Relaxed surfaces of Zr5N2 (C2/c)

Miller indices refer to the conventional cell with roughly a = 14.5 Å, b = 5.6 Å, c = 6.3 Å, beta = 104.3°. A slab's termination, or an adsorbate's site, needn't be the most stable one. Unless it was free, the lattice is the bulk crystal's, which may come from another functional.

A (112) slab with N added as an adsorbate (N17Zr40), relaxed in RPBE with the first 29 atoms held:
57
Lattice="7.8107 0 0 -2.5278 12.5358 0 0 0 25.1073" pbc="T T F"
N 1.51 4.949 7.068
Zr 3.062 6.208 7.331
N 1.532 0.786 7.361
Zr 7.118 1.144 7.434
N 5.246 5.867 7.371
Zr 0.845 8.743 7.446
Zr 4.999 3.63 7.547
Zr -1.191 11.155 7.503
Zr 1.835 2.978 7.663
Zr 3.824 0.624 7.819
Zr -0.374 5.551 7.778
Zr 5.624 8.082 7.77
Zr 3.456 10.582 7.852
N 5.483 1.864 8.789
N -0.697 9.436 8.831
Zr 1.348 0.752 9.826
Zr 5.11 5.787 9.832
Zr 0.979 10.698 9.814
Zr 7.052 3.159 9.887
Zr 2.991 8.198 9.878
N -0.369 5.386 9.986
Zr -0.181 7.654 10.132
N 3.281 10.456 10.052
Zr 6.072 0.189 10.187
Zr 1.906 5.196 10.238
Zr 3.935 2.552 10.342
Zr 5.531 10.111 10.294
N -0.164 1.46 11.337
N 3.507 6.429 11.27
Zr -0.593 5.331 12.275
Zr 3.086 10.301 12.307
Zr 1.456 2.694 12.366
Zr 5.076 7.7 12.422
Zr 3.524 0.237 12.476
N 3.717 2.499 12.64
N 5.342 9.972 12.558
Zr 4.091 4.734 12.718
Zr 6.043 2.127 12.774
Zr 1.993 7.143 12.79
Zr -0.15 9.729 12.783
Zr -2.2 12.241 12.753
N 5.661 6.041 13.821
N 1.51 11.011 13.818
Zr -0.477 7.268 14.797
Zr 5.172 9.902 14.758
Zr 3.125 12.317 14.806
Zr 3.707 2.325 14.857
Zr 1.504 4.907 14.949
Zr 6.115 4.3 15.074
Zr 1.992 9.278 15.1
Zr -0.121 11.736 15.106
N 5.918 2.056 15.232
Zr 4.02 6.75 15.176
N 1.8 7.107 15.244
N -2.373 12.045 15.203
Zr 0.239 1.672 15.286
N 1.837 2.957 15.559

A (510) slab with N added as an adsorbate (N17Zr40), relaxed in RPBE with the first 29 atoms held:
57
Lattice="6.2791 0 0 -1.7969 15.6186 0 0 0 25.1121" pbc="T T F"
N 4.727 4.304 7.15
Zr 0.339 3.602 7.335
N 1.353 1.67 7.361
Zr 2.156 9.855 7.423
N 4.022 11.099 7.404
Zr 5.706 0.529 7.497
Zr 1.089 6.851 7.537
Zr 2.877 13.018 7.525
Zr 3.344 2.84 7.712
Zr -0.979 9.282 7.732
Zr 4.172 6.174 7.79
Zr -0.354 12.296 7.821
Zr 0.762 15.489 7.786
N 0.905 8.628 8.814
N 2.663 14.869 8.794
Zr 1.116 1.844 9.839
Zr 3.908 11.125 9.816
Zr 4.562 14.241 9.847
Zr 2.152 4.904 9.914
Zr 2.805 8.057 9.926
N 4.046 6.148 10.033
N -0.472 12.349 10.057
Zr 5.291 4.256 10.243
Zr 0.769 10.44 10.164
Zr 1.422 13.593 10.176
Zr 4.255 1.034 10.251
Zr -0.334 7.372 10.274
N 0.906 3.618 11.317
N 2.668 9.912 11.295
Zr 3.902 6.125 12.327
Zr -0.679 12.51 12.33
Zr 2.818 3.101 12.406
N 3.989 1.177 12.55
Zr 4.546 9.28 12.5
Zr 0.239 15.606 12.452
N -0.474 7.388 12.598
Zr 0.762 5.455 12.677
Zr 5.954 2.376 12.75
Zr 1.498 8.577 12.755
Zr 2.43 11.65 12.768
Zr 3.361 14.858 12.811
N 2.66 4.871 13.795
N -0.87 14.22 13.828
Zr 3.855 1.21 14.787
Zr -0.614 7.292 14.797
Zr 4.549 4.231 14.872
Zr 0.242 10.741 14.857
Zr 1.077 13.757 14.854
N 5.067 9.245 15.026
Zr 2.469 6.62 15.092
Zr 0.496 0.411 15.155
N 5.779 2.369 15.169
Zr 1.402 3.603 15.158
N 2.197 11.848 15.244
Zr 4.068 13.006 15.158
Zr 3.168 9.884 15.265
N 3.034 14.909 15.257

A (11-1) slab with N added as an adsorbate (N13Zr30), relaxed in RPBE with the first 22 atoms held:
43
Lattice="7.8107 0 0 3.4307 7.6606 0 0 0 26.8767" pbc="T T F"
Zr 7.958 3.517 6.468
Zr 5.398 1.535 6.704
Zr 2.316 1.13 7.283
Zr 3.244 6.832 7.461
N 3.863 2.744 7.635
N 5.45 6.56 7.56
Zr 7.743 6.443 7.986
Zr 5.407 4.356 8.056
N 5.951 0.329 8.414
N 7.671 4.186 8.461
Zr 2.218 3.992 8.633
Zr 7.51 1.946 8.957
Zr 4.412 1.61 9.599
Zr 5.284 6.996 9.866
Zr 9.918 6.921 10.386
Zr 7.381 4.655 10.67
Zr 4.29 4.337 11.334
Zr 1.797 2.315 11.509
N 4.074 2.106 11.771
N 5.817 5.952 11.8
Zr 6.351 1.95 12.142
Zr 7.418 7.532 12.234
N 7.952 3.53 12.576
N 9.696 7.377 12.601
Zr 4.163 7.172 12.885
Zr 9.481 5.148 13.038
Zr 6.392 4.834 13.711
Zr 3.855 2.561 13.999
Zr 8.5 2.489 14.499
Zr 5.926 0.196 14.775
Zr 6.271 7.527 15.407
Zr 3.762 5.489 15.73
N 4.433 1.511 15.92
N 6.119 5.288 15.939
Zr 8.382 5.119 16.325
Zr 6.047 3.028 16.396
N 9.913 6.736 16.746
N 8.34 2.905 16.806
Zr 2.712 2.536 16.994
Zr 8.092 0.66 17.089
Zr 4.909 0.278 17.657
N 2.483 0.481 17.741
Zr 5.807 6.036 17.935

A (11-1) slab with N added as an adsorbate (N13Zr30), relaxed in RPBE with the first 22 atoms held:
43
Lattice="7.8107 0 0 3.4307 7.6606 0 0 0 26.8767" pbc="T T F"
Zr 7.958 3.517 6.468
Zr 5.398 1.535 6.704
Zr 2.316 1.13 7.283
Zr 3.244 6.832 7.461
N 3.863 2.744 7.635
N 5.45 6.56 7.56
Zr 7.743 6.443 7.986
Zr 5.407 4.356 8.056
N 5.951 0.329 8.414
N 7.671 4.186 8.461
Zr 2.218 3.992 8.633
Zr 7.51 1.946 8.957
Zr 4.412 1.61 9.599
Zr 5.284 6.996 9.866
Zr 9.918 6.921 10.386
Zr 7.381 4.655 10.67
Zr 4.29 4.337 11.334
Zr 1.797 2.315 11.509
N 4.074 2.106 11.771
N 5.817 5.952 11.8
Zr 6.351 1.95 12.142
Zr 7.418 7.532 12.234
N 7.954 3.526 12.581
N 9.705 7.381 12.609
Zr 4.174 7.184 12.864
Zr 9.481 5.153 13.032
Zr 6.39 4.813 13.697
Zr 3.862 2.529 13.987
Zr 8.508 2.514 14.519
Zr 5.922 0.209 14.776
Zr 6.271 7.513 15.455
Zr 3.724 5.454 15.705
N 6.133 5.332 15.868
N 4.391 1.496 15.979
Zr 8.35 5.102 16.336
Zr 5.987 3.067 16.432
N 9.925 6.722 16.741
N 8.339 2.908 16.824
Zr 2.837 2.751 17.019
Zr 8.042 0.699 17.071
N 4.374 4.141 17.606
Zr 4.984 0.237 17.654
Zr 5.61 5.79 17.927
